Relaxed point defects in HfZr2N4 (Pnma)

Each is one defect in a periodic cell, named by the atoms that it adds and removes. Nearby atoms may have rearranged, and its site needn't be the most stable one. Unless it was free, the lattice is the bulk crystal's, which may come from another functional.

One N vacancy (Hf16N63Zr32), relaxed in r2SCAN:
111
Lattice="-9.7609 -6.5283 0 19.5217 0 0 9.7609 13.0566 10.7999" pbc="T T T"
N -1.354 -5.712 0.176
N 8.338 -5.712 0.173
N 8.368 -2.459 0.187
N -1.393 -2.437 0.187
N -3.871 -4.072 0.305
N 5.804 -4.144 0.294
N 5.89 -0.824 0.305
N 15.565 -0.752 0.294
Zr -5.918 -4.076 1.028
Zr 3.797 -4.068 1.036
Zr 3.843 -0.82 1.028
Zr 13.557 -0.828 1.036
Hf 10.435 -2.458 1.338
Hf 0.674 -2.438 1.338
Hf 0.672 0.816 1.339
Hf 10.489 0.816 1.286
Zr -2.237 -4.084 1.583
Zr 7.482 -4.078 1.587
Zr -2.279 -0.818 1.587
Zr 7.524 -0.812 1.583
N 12.321 -2.46 2.299
N 2.561 -2.436 2.299
N 2.545 0.816 2.307
N 12.359 0.816 2.26
N -0.092 -0.814 2.405
N 9.721 -0.81 2.4
N 9.721 2.442 2.4
N 19.43 2.446 2.405
N 4.817 -0.812 2.994
N 14.576 -0.835 2.981
N 4.817 2.444 2.994
N 14.576 2.467 2.981
N -2.327 -2.458 3.093
N 7.434 -2.438 3.093
N 7.445 0.816 3.095
N 17.179 0.816 3.084
Zr 2.658 -0.815 3.824
Zr 12.403 -0.82 3.812
Zr 2.658 2.447 3.824
Zr 12.403 2.452 3.812
Hf 5.558 0.816 4.082
Hf 15.304 0.816 4.06
Hf 5.56 4.08 4.076
Hf 15.32 4.08 4.076
Zr -1.048 -0.816 4.377
Zr 8.751 -0.817 4.354
Zr 8.751 2.449 4.354
Zr 18.474 2.448 4.377
N 1.002 2.45 5.085
N 10.777 2.448 5.091
N 10.763 5.711 5.085
N 20.538 5.713 5.091
N 3.518 0.816 5.242
N 13.267 0.816 5.21
N 3.511 4.075 5.229
N 13.272 4.085 5.229
N 6.239 2.41 5.633
N 16.015 2.451 5.581
N 6.254 5.709 5.581
N 15.999 5.75 5.633
N -1.013 0.816 5.709
N 8.778 0.816 5.698
N 8.749 4.07 5.695
N 18.51 4.091 5.695
Zr 1.038 4.077 6.416
Zr 10.799 4.084 6.416
Zr 10.792 7.344 6.409
Zr 20.585 7.344 6.422
Hf 13.961 2.45 6.73
Hf 4.2 5.711 6.73
Hf 4.201 2.452 6.768
Hf 13.962 5.709 6.768
Zr 16.944 7.344 6.933
Zr 7.138 4.085 7.004
Zr 16.898 4.075 7.004
Zr 7.095 7.344 6.97
N 2.325 5.719 7.706
N 12.071 5.68 7.692
N 12.071 9.008 7.692
N 21.846 8.969 7.706
N 4.959 4.092 7.822
N 14.719 4.068 7.822
N 4.946 7.344 7.817
N 14.436 7.344 8.074
N 0.046 4.08 8.376
N 9.807 4.08 8.376
N 9.899 7.344 8.4
N 19.575 7.344 8.373
N 7.226 5.724 8.492
N 16.957 5.731 8.489
N 7.226 8.965 8.492
N 16.957 8.958 8.489
Zr 12.124 7.344 9.121
Zr 21.774 7.344 9.21
Zr 11.998 10.616 9.22
Zr 21.759 10.601 9.22
Hf 9.097 5.724 9.455
Hf 18.847 5.711 9.463
Hf 9.097 8.965 9.455
Hf 18.847 8.978 9.463
Zr 5.923 7.344 9.778
Zr 15.795 7.344 9.754
Zr 15.666 10.592 9.786
Zr 25.427 10.625 9.786
N 3.875 7.344 10.499
N 13.631 10.605 10.484
N 23.392 10.612 10.484
N 11.223 8.961 10.609
N 20.882 8.976 10.608
N 11.121 12.241 10.608
N 20.984 12.256 10.609
